Relaxed structures: amorphous Zn52Ga22In20Sn6 oxide

A learned potential made each cell by melting and quenching, and DFT then relaxed it at 0 K.

A cell of the glass, with its volume free (Ga9In9O56Sn3Zn23), relaxed in r2SCAN+rVV10:
100
Lattice="10.8061 0 0 0 10.8061 0 0 0 10.8061" pbc="T T T"
O 7.995 7.244 0.048
Zn 4.457 8.522 0.089
Ga 7.284 3.057 0.242
Zn 5.062 0.327 0.334
O 0.089 7.311 0.287
O 1.008 10.645 0.276
Zn 3.685 2.667 0.358
In 10.253 1.162 0.496
O 6.743 4.757 0.614
O 6.08 1.859 0.902
O 0.581 3.031 0.898
O 4.316 6.442 0.919
O 2.763 8.683 0.988
O 8.692 10.54 1.135
O 8.699 2.492 1.306
O 5.829 9.538 1.286
O 3.495 1.064 1.58
Zn 2.092 4.258 1.767
Ga 5.318 5.157 1.774
Zn 7.795 6.696 1.809
Zn 10.005 3.873 1.906
O 4.239 3.667 2.042
In 2.046 10.338 2.118
Zn 10.679 6.913 2.154
Zn 3.014 7.188 2.225
O 9.219 5.462 2.383
In 7.388 1.213 2.533
O 1.559 5.921 2.618
O 0.193 0.758 2.652
In 9.771 9.823 2.877
O 6.357 6.035 3.021
O 8.871 7.953 2.965
O 0.773 8.746 3.03
Zn 5.303 9.57 3.165
Sn 3.847 1.981 3.387
O 2.084 3.077 3.418
Zn 7.728 4.777 3.569
O 5.592 0.795 3.65
O 3.768 8.274 3.772
Ga 0.638 2.007 3.912
O 8.518 0.239 4.03
O 2.753 0.286 4.022
O 10.423 3.572 3.961
O 7.469 2.913 4.087
Zn 1.173 4.827 4.253
Zn 1.784 7.985 4.544
Ga 8.115 7.596 4.597
O 6.637 8.832 4.579
O 4.132 2.684 5.233
Zn 8.988 3.307 5.236
O 8.273 5.869 5.193
Zn 4.922 7.931 5.275
O 1.742 6.225 5.375
Ga 7.776 10.159 5.452
In 6.059 2.16 5.597
Ga 2.075 0.105 5.726
O 0.801 1.449 5.65
O 8.958 8.735 5.839
O 1.287 9.219 6.045
O 5.683 6.613 6.421
O 6.754 0.391 6.564
O 6.816 3.83 6.699
Ga 7.172 5.649 6.656
O 9.659 3.394 6.939
O 4.387 9.014 6.924
O 9.557 0.146 7.084
O 2.924 0.554 7.278
Zn 10.643 1.752 7.301
Zn 3.137 2.526 7.416
In 1.506 5.881 7.363
Sn 10.364 9.091 7.375
O 10.683 7.106 7.703
Zn 2.628 8.822 7.686
O 5.023 2.104 7.815
O 1.769 3.884 7.79
Zn 4.932 7.358 7.997
In 5.023 10.758 7.987
Zn 8.135 0.19 8.284
O 8.02 5.718 8.343
Ga 5.986 3.53 8.352
Ga 8.979 4.054 8.474
O 2.969 6.94 8.453
O 1.144 9.47 8.703
O 9.005 8.975 8.936
O 5.196 4.993 9.053
O 7.605 3.003 9.233
O 10.573 1.944 9.265
O 6.695 0.014 9.42
Zn 2.163 0.275 9.471
O 10.319 4.783 9.514
In 9.624 6.896 9.538
O 2.684 2.13 9.62
O 5.757 7.912 9.61
Sn 1.088 3.454 9.724
O 3.972 10.285 9.76
Zn 6.611 6.133 9.907
Zn 3.626 5.833 9.95
Zn 1.158 8.73 10.56
In 7.47 9.245 10.592
O 2.5 4.522 10.698

A cell of the glass, with its volume free (Ga11In9O57Sn2Zn23), relaxed in r2SCAN+rVV10:
102
Lattice="10.7965 0 0 0 10.7965 0 0 0 10.7965" pbc="T T T"
O 0.142 1.615 0.195
O 5.534 4.679 0.327
In 9.865 3.308 0.55
O 9.287 9.264 0.473
O 1.338 9.857 0.646
O 5.213 2.154 0.736
Ga 3.83 3.493 0.885
Ga 1.326 5.421 0.982
Zn 5.357 0.131 1.075
O 7.395 0.377 1.121
O 7.951 3.538 1.372
O 8.202 6.601 1.351
Zn 4.005 6.857 1.422
O 0.515 7.008 1.508
Zn 1.265 0.749 1.74
O 3.064 5.003 1.844
O 2.573 2.269 1.855
Zn 6.954 2.053 2.149
In 6.81 5.164 2.147
O 0.091 4.253 2.187
Sn 8.921 10.303 2.179
Zn 1.278 8.794 2.334
O 3.144 8.187 2.462
O 10.16 1.013 2.642
In 9.702 6.989 2.809
O 4.857 0.249 2.856
O 5.516 3.481 3.117
O 5.387 6.396 3.056
O 10.243 9.002 3.129
Zn 1.315 3.108 3.244
Zn 3.995 1.935 3.254
Ga 3.755 9.605 3.417
O 2.115 10.502 3.381
Zn 9.71 4.311 3.783
In 3.962 5.018 3.906
O 7.854 9.955 3.858
O 7.641 1.84 3.967
O 7.858 4.687 4.202
O 2.895 3.211 4.325
O 8.197 7.377 4.3
Zn 6.277 0.115 4.358
Zn 6.247 7.639 4.357
Zn 9.505 1.474 4.475
O 10.63 6.004 4.558
O 5.044 9.234 4.69
O 10.713 3.053 4.857
Sn 6.574 3.244 4.975
Zn 1.24 10.268 5.055
In 9.331 9.043 5.203
O 5.279 1.573 5.339
O 3.023 6.298 5.27
Zn 8.741 6.091 5.624
Ga 1.285 6.776 5.591
O 0.675 8.505 5.624
O 10.139 0.112 5.68
O 5.019 4.303 5.75
O 2.133 0.772 6.173
In 3.271 2.594 6.268
O 5.98 7.327 6.33
Ga 0.032 3.794 6.613
Zn 4.556 6.048 6.605
Zn 5.063 9.093 6.638
O 7.398 2.489 6.729
O 8.996 7.808 6.925
O 9.324 4.889 6.989
Zn 0.356 0.863 7.167
Ga 5.971 1.278 7.169
O 1.802 3.78 7.219
O 6.473 10.309 7.327
O 0.934 6.316 7.406
O 10.244 2.452 7.704
O 4.212 1.514 7.794
Zn 7.213 7.601 7.766
Zn 2.863 10.677 7.813
O 3.639 8.973 7.897
Ga 10.473 7.522 8.022
Ga 8.511 2.129 8.26
O 4.128 5.643 8.395
Ga 8.657 5.157 8.698
O 6.94 5.784 8.679
O 1.426 0.687 8.817
In 2.162 5.171 8.811
O 8.978 0.417 8.899
O 0.456 8.803 8.997
O 6.64 1.778 9.077
O 9.568 6.587 9.474
O 7.311 8.429 9.5
In 7.128 10.475 9.493
O 8.58 3.546 9.584
Zn 4.398 8.702 9.579
Zn 4.515 1.679 9.673
Ga 5.387 5.879 9.694
Zn 1.477 2.396 9.75
O 3.213 3.253 9.934
In 10.664 10.546 9.986
O 5.011 10.479 10.103
O 0.698 4.333 10.32
Zn 6.742 3.205 10.483
O 2.346 6.48 10.49
Zn 1.399 8.11 10.536
Ga 8.532 7.662 10.648
O 5.058 7.387 10.715

A cell of the glass, with its volume free (Ga9In9O56Sn3Zn23), relaxed in r2SCAN+rVV10:
100
Lattice="10.6692 0 0 0 10.6692 0 0 0 10.6692" pbc="T T T"
O 6.39 1.16 0.262
Ga 7.407 2.708 0.307
O 2.822 7.659 0.44
Zn 9.516 7.305 0.454
O 8.397 5.69 0.73
O 6.277 4.047 0.823
Zn 10.023 4.291 0.872
O 1.274 10.11 0.97
In 4.327 3.543 1.074
In 10.293 1.059 1.196
O 8.928 2.683 1.283
Zn 2.783 0.808 1.384
Zn 6.777 8.196 1.41
In 1.513 6.186 1.529
O 5.301 6.937 1.566
Zn 4.193 8.788 1.647
Zn 6.785 0.543 2.041
O 10.531 7.9 1.993
O 3.039 4.827 2.059
In 6.979 5.516 2.329
O 5.832 9.622 2.389
O 8.777 0.077 2.479
O 0.388 4.599 2.534
Ga 1.451 8.949 2.474
O 1.104 1.635 2.558
O 3.728 2.136 2.569
O 3.085 9.914 2.964
Zn 1.973 3.395 3.074
O 2.293 7.352 3.105
O 7.55 7.478 3.12
In 9.151 8.737 3.348
O 6.605 1.703 3.649
O 5.463 4.663 3.574
O 8.104 4.285 3.712
In 3.713 5.815 3.827
Zn 9.947 4.262 3.973
O 0.436 9.592 4.022
Ga 0.781 0.797 4.172
In 4.305 1.078 4.224
Zn 6.163 8.831 4.174
Ga 8.209 0.951 4.273
O 9.886 1.686 4.609
O 4.868 7.377 4.581
Zn 3.466 8.8 4.578
O 2.326 4.489 4.755
O 7.879 9.848 4.756
Sn 6.589 3.573 4.855
O 2.249 1.162 5.192
O 4.857 10.065 5.291
O 4.839 2.696 5.518
O 9.565 7.594 5.518
Ga 0.518 8.489 5.655
O 2.23 7.934 5.769
O 10.308 4.375 5.959
O 7.666 2.2 6.054
Zn 5.756 6.539 6.111
O 7.036 5.098 6.187
Zn 9.55 2.601 6.332
Zn 8.183 8.886 6.33
Ga 1.525 4.549 6.383
Zn 8.869 5.789 6.364
O 0.378 9.951 6.724
O 4.121 5.792 6.925
O 6.376 8.218 6.961
In 1.74 0.97 7.198
Ga 4.083 2.594 7.155
Zn 4.992 9.794 7.245
Ga 2.896 7.107 7.297
O 2.292 3.178 7.512
O 1.399 6.001 7.539
O 10.362 1.571 7.692
O 3.794 0.828 7.769
Zn 6.922 2.06 7.847
O 8.507 9.435 8.111
O 8.824 6.245 8.322
O 3.465 8.53 8.313
O 5.339 3.058 8.398
O 6.158 0.271 8.531
Zn 4.862 4.926 8.49
Sn 10.287 10.143 8.594
Zn 0.059 6.502 8.805
In 7.311 7.716 8.757
O 1.46 0.183 9.114
O 8.015 3.156 9.214
Zn 9.858 2.486 9.293
O 0.405 8.4 9.344
O 6.041 6.204 9.392
Ga 4.688 0.889 9.63
Zn 2.194 3.421 9.649
Zn 7.692 5.091 9.649
Sn 2.291 9.186 9.902
Zn 7.533 10.44 9.862
O 3.563 4.794 10.001
O 9.342 0.533 10.053
O 3.481 2.055 10.492
O 0.56 2.928 10.499
O 0.252 5.861 10.604
Zn 4.382 6.435 10.648
O 7.893 8.577 10.601
O 3.974 10.113 10.663

A cell of the glass, with its volume free (Ga10In8O56Sn3Zn23), relaxed in r2SCAN+rVV10:
100
Lattice="10.6783 0 0 0 10.6783 0 0 0 10.6783" pbc="T T T"
O 1.84 0.671 0.01
Zn 6.4 5.9 0.146
O 2.184 8.305 0.102
Zn 4.094 4.427 0.232
Ga 9.311 5.187 0.25
Ga 8.632 8.535 0.253
O 8.114 6.703 0.51
O 7.227 9.742 0.712
Ga 2.761 9.923 0.703
Ga 5.669 8.776 1.048
In 0.629 7.869 1.348
O 9.702 0.961 1.492
O 6.829 2.403 1.546
O 3.677 2.737 1.594
Zn 10.53 2.81 1.597
O 4.375 9.953 1.622
O 5.505 4.971 1.762
In 7.739 0.601 2.125
O 9.283 4.47 2.061
O 9.497 8.831 2.07
Ga 5.286 3.156 2.311
O 6.157 7.635 2.444
O 1.73 9.631 2.408
O 3.433 7.283 2.75
O 0.539 6.393 2.773
Zn 7.804 3.525 3
Ga 4.947 6.307 2.973
Zn 7.887 8.271 3.014
In 0.068 10.666 3.122
O 0.735 2.131 3.162
Zn 2.506 2.788 3.235
Zn 3.487 9.122 3.27
O 3.291 4.576 3.632
O 7.216 10.023 3.64
Sn 9.645 5.672 3.736
Zn 2.175 6.146 3.7
O 8.589 1.997 4.039
O 5.82 3.142 4.054
O 8.73 7.298 4.415
O 7.953 4.798 4.468
Zn 10.294 2.805 4.761
O 3.326 2.244 4.942
O 5.171 6.047 4.876
O 4.317 9.426 5.012
O 10.59 9.813 5.012
O 0.025 4.728 5.145
Ga 6.228 9.828 5.166
Sn 4.4 4.069 5.262
Zn 7.087 6.338 5.401
O 2.228 7.019 5.46
Zn 4.016 0.638 5.668
In 7.244 2.394 5.679
Zn 0.976 8.371 5.839
O 5.972 0.787 5.923
Zn 4.068 7.535 5.88
Zn 8.917 8.672 5.889
O 6.89 8.346 6.005
O 0.532 1.796 6.078
Zn 2.151 2.534 6.662
Zn 1.534 5.595 6.695
Ga 10.557 0.244 6.772
O 5.672 3.562 6.791
O 3.027 4.287 6.756
Zn 9.429 5.321 6.837
O 10.116 7.3 6.774
O 8.752 10.503 6.844
O 8.48 3.35 7.063
O 7.566 6.096 7.333
O 3.341 1.005 7.502
O 0.975 9.521 7.485
O 4.583 7.313 7.709
O 0.242 4.541 7.927
Zn 7.04 4.441 8.13
In 6.563 7.829 8.123
O 6.207 9.968 8.242
Zn 4.395 3.464 8.301
O 1.837 6.851 8.338
Ga 7.951 10.488 8.521
Ga 4.755 0.283 8.588
O 0.143 1.086 8.603
Zn 1.959 0.082 8.658
In 9.736 2.879 8.731
In 0 7.929 8.698
O 8.344 8.636 8.992
Sn 3.473 7.542 9.398
O 3.615 9.701 9.38
O 8.253 1.309 9.528
O 2.861 3.454 9.468
O 5.077 1.761 9.629
In 1.437 5.016 9.634
O 5.684 4.439 9.666
O 8.263 4.117 9.794
Zn 6.844 2.59 10.185
O 5.435 7.618 10.262
Zn 10.425 0.443 10.415
O 10.635 6.437 10.413
O 10.368 9.173 10.381
Zn 3.267 1.924 10.544
O 0.052 3.67 10.613
O 3.085 5.939 10.579

A cell of the glass, with its volume free (Ga9In9O56Sn3Zn23), relaxed in r2SCAN+rVV10:
100
Lattice="10.7409 0 0 0 10.7409 0 0 0 10.7409" pbc="T T T"
O 7.471 4.432 0.004
Ga 0.195 6.626 0.003
O 10.08 5.046 0.194
O 1.874 10.477 0.159
O 5.197 2.416 0.347
O 3.242 8.264 0.441
O 6.702 7.462 0.638
Zn 8.662 0.941 0.688
In 3.117 6.252 0.66
In 1.045 1.468 0.83
O 5.291 10.273 0.776
Zn 3.531 3.08 1.206
Zn 9.043 3.891 1.291
Zn 6.57 5.655 1.296
Sn 1.528 8.897 1.373
Zn 6.757 9.2 1.469
O 1.21 6.854 1.612
O 8.533 9.983 1.558
Zn 4.071 0.24 2.046
O 2.91 4.696 1.969
Zn 6.174 2.311 2.139
O 8.111 2.344 2.06
O 2.707 1.66 2.226
O 5.739 4.234 2.414
O 0.045 1.16 2.616
O 2.799 9.75 2.901
O 0.291 9.207 2.989
O 10.089 4.258 3.119
Zn 1.284 4.829 3.078
O 4.725 6.934 3.146
O 7.888 5.862 3.223
Ga 9.098 9.433 3.223
O 5.319 1.089 3.363
O 6.978 8.877 3.498
Zn 4.217 4.888 3.557
In 9.395 2.138 3.76
In 1.616 0.632 3.852
Zn 7.027 4.128 3.888
Zn 3.867 8.495 3.856
Sn 6.489 7.015 4.102
Ga 9.588 5.899 4.168
O 0.704 6.285 4.321
O 9.348 7.915 4.425
O 8.756 0.06 4.542
O 2.685 4.269 4.602
O 5.76 5.187 4.946
Sn 0.63 8.245 4.87
Ga 4.68 0.797 5.047
O 7.945 3.015 5.068
O 2.65 7.883 5.265
O 4.794 9.622 5.334
O 2.949 1.253 5.436
O 0.079 2.239 5.388
In 7.014 9.805 5.488
O 0.818 10.201 5.488
Zn 2.489 5.945 5.586
Zn 1.82 3.115 5.972
O 9.294 5.401 5.985
O 6.62 7.547 6.029
Zn 9.886 0.323 6.2
O 6.09 0.958 6.245
Zn 9.637 3.485 6.391
Ga 7.163 2.364 6.649
O 0.35 7.67 6.802
Zn 1.978 0.238 6.942
In 5.934 5.595 6.94
O 1.474 4.957 6.982
In 4.005 8.445 6.98
O 4 6.348 7.129
O 8.184 9.463 7.166
O 8.768 1.702 7.289
Ga 10.607 5.871 7.284
Zn 8.189 7.621 7.588
O 6.713 3.781 7.724
O 1.613 1.988 7.763
O 2.431 9.426 8.02
O 10.377 10.683 8.212
O 10.042 4.052 8.313
Zn 2.902 5.286 8.343
Zn 8.345 0.052 8.498
O 4.033 3.696 8.457
In 0.434 8.82 8.537
Zn 10.409 1.925 8.61
O 6.982 6.405 8.587
O 9.696 6.773 8.708
O 5.043 8.671 8.828
Ga 3.051 2.216 8.91
O 4.136 0.735 9.077
Zn 8.627 5.152 9.346
In 5.773 3.903 9.654
Zn 0.649 4.064 9.8
O 1.705 5.849 9.773
Ga 5.808 7.312 9.78
Zn 3.48 9.647 9.797
O 7.378 0.85 9.876
Ga 5.598 0.758 10.201
O 4.836 5.742 10.294
O 2.131 2.906 10.411
O 0.139 8.444 10.547
O 10.064 2.064 10.561

A cell of the glass, with its volume free (Ga11In9O57Sn2Zn23), relaxed in r2SCAN+rVV10:
102
Lattice="10.8864 0 0 0 10.8864 0 0 0 10.8864" pbc="T T T"
O 0.443 4.553 0.032
Zn 1.4 10.062 0
Zn 9.008 10.076 0.011
Zn 8.73 2.239 0.337
O 6.248 5.263 0.338
O 8.219 8.217 0.322
O 6.174 10.257 1.001
Sn 4.624 6.241 1.134
O 10.734 9.69 1.11
Zn 10.013 7.848 1.25
O 2.969 10.506 1.231
O 8.823 0.677 1.375
O 0.97 1.816 1.415
O 5.18 2.457 1.438
In 3.118 1.751 1.531
O 8.831 3.656 1.598
Ga 6.811 8.562 1.552
Zn 10.512 4.622 1.745
O 3.017 7.44 1.675
Zn 7.69 5.308 1.805
O 9.374 6.347 2.264
Zn 7.253 0.238 2.399
O 6.089 6.995 2.447
In 10.639 0.52 2.505
O 3.826 4.967 2.531
Zn 2.869 9.191 2.7
O 7.728 9.29 2.993
Zn 8.279 2.903 3.343
In 5.075 3.457 3.315
O 4.728 9.27 3.316
O 6.953 4.312 3.426
O 0.64 4.988 3.381
In 2.255 6.32 3.403
O 3.816 1.797 3.539
O 1.521 8.298 3.742
Zn 5.031 0.203 3.769
O 9.925 2.166 3.843
O 6.79 1.27 4.049
Ga 5.371 7.734 4.039
Zn 9.99 6.219 4.11
O 10.245 10.351 4.344
Zn 0.881 3.32 4.368
O 1.32 1.299 4.599
Zn 8.67 9.066 4.589
O 3.927 6.743 4.666
Zn 6.969 5.367 5.118
Ga 2.971 1.616 5.349
O 6.599 7.286 5.322
O 4.073 0.117 5.411
Ga 10.48 1.115 5.394
O 2.814 3.488 5.412
O 8.875 5.255 5.365
O 9.89 7.752 5.439
In 0.697 9.006 5.489
O 5.389 4.303 5.671
Ga 7.274 0.754 5.808
O 1.68 5.853 5.896
Sn 3.623 5.262 5.979
O 7.409 9.817 5.993
O 0.058 3.217 6.209
Zn 9.053 3.537 6.232
O 8.839 1.551 6.349
O 10.869 0.007 6.915
Zn 9.176 6.556 6.896
Ga 6.681 8.34 6.859
Ga 0.881 4.624 7.058
O 2.063 9.166 7.097
O 6.157 1.328 7.184
Zn 5.935 3.303 7.294
In 4.609 10.702 7.311
O 2.861 1.149 7.438
O 7.686 4.085 7.505
O 5.094 8.75 7.682
O 3.799 6.061 7.808
Ga 1.536 10.781 7.895
O 10.506 5.649 7.974
O 7.733 7.337 7.966
Zn 3.284 7.944 8.067
Zn 9.612 0.837 8.223
O 1.843 3.92 8.468
O 4.818 3.566 8.876
Zn 3.667 1.921 9.038
Ga 8.391 3.779 9.133
Ga 3.367 4.723 9.113
Zn 6.766 0.813 9.239
O 8.37 10.707 9.232
O 4.867 0.348 9.38
O 9.801 2.53 9.375
O 0.953 0.493 9.53
Ga 10.514 5.769 9.816
O 2.779 8.869 9.818
In 7.194 6.883 9.908
O 7.223 2.58 9.998
O 8.681 5.379 10.029
In 0.891 2.63 10.211
O 3.322 5.808 10.541
O 0.191 7.349 10.53
O 2.939 2.708 10.583
Zn 5.634 3.399 10.762
Zn 2.055 7.268 10.81
In 4.488 9.715 10.787
O 5.496 7.815 10.871
